Relaxed point defects in HgCdTeSe (R3m)

Each is one defect in a periodic cell, named by the atoms that it adds and removes. Nearby atoms may have rearranged, and its site needn't be the most stable one. Unless it was free, the lattice is the bulk crystal's, which may come from another functional.

Hg in place of one Cd atom (Cd11Hg13Se12Te12, charge +2), relaxed in HSE06:
48
Lattice="-8.9473 2.5829 -7.2853 -2.2368 -9.04 -7.2853 -11.1841 1.2914 7.2853" pbc="T T T"
Se -11.121 -6.403 -11.988
Cd -11.178 -3.845 -11.199
Te -11.312 -3.911 -8.37
Te -6.709 -3.882 -8.353
Te -4.413 -7.792 -8.336
Te -15.843 -3.758 -8.301
Te -9.007 -0.219 -8.117
Hg -9.028 -5.18 -7.588
Hg -13.638 -5.166 -7.477
Hg -17.926 -5.346 -7.331
Hg -4.68 -5.303 -7.176
Hg -6.654 -1.336 -7.224
Hg -11.323 -1.444 -7.134
Hg -15.473 -1.248 -7.098
Se -13.642 -4.959 -4.755
Se -8.818 -5.035 -4.844
Se -17.907 -5.121 -4.691
Se -4.493 -5.156 -4.572
Se -6.643 -1.248 -4.57
Se -13.418 2.627 -4.579
Se -20.084 -1.225 -4.526
Se -11.171 -1.237 -4.519
Se -15.684 -1.119 -4.512
Hg -11.231 -5.557 -4.335
Cd -8.888 -2.521 -3.97
Cd -15.744 -6.497 -3.873
Cd -17.839 -2.577 -3.887
Cd -4.433 -2.573 -3.885
Cd -6.688 1.342 -3.865
Cd -11.14 1.395 -3.883
Cd -6.724 -6.448 -3.816
Cd -13.456 -2.42 -3.825
Cd -15.64 1.446 -3.642
Te -11.172 -7.101 -1.733
Te -8.861 -2.857 -1.107
Te -13.514 -2.822 -1.028
Te -4.421 -2.595 -1.037
Te -11.238 1.246 -1.031
Te -6.596 1.213 -1.034
Te -15.51 1.096 -0.883
Hg -8.929 -0.152 -0.766
Hg -20.116 3.712 -0.085
Hg -13.29 -0.308 0.073
Hg -4.345 -0.068 0.066
Hg -11.182 -3.432 0.204
Se -13.345 -0.034 2.711
Se -8.968 0.392 3.461
Cd -11.182 -1.252 3.704
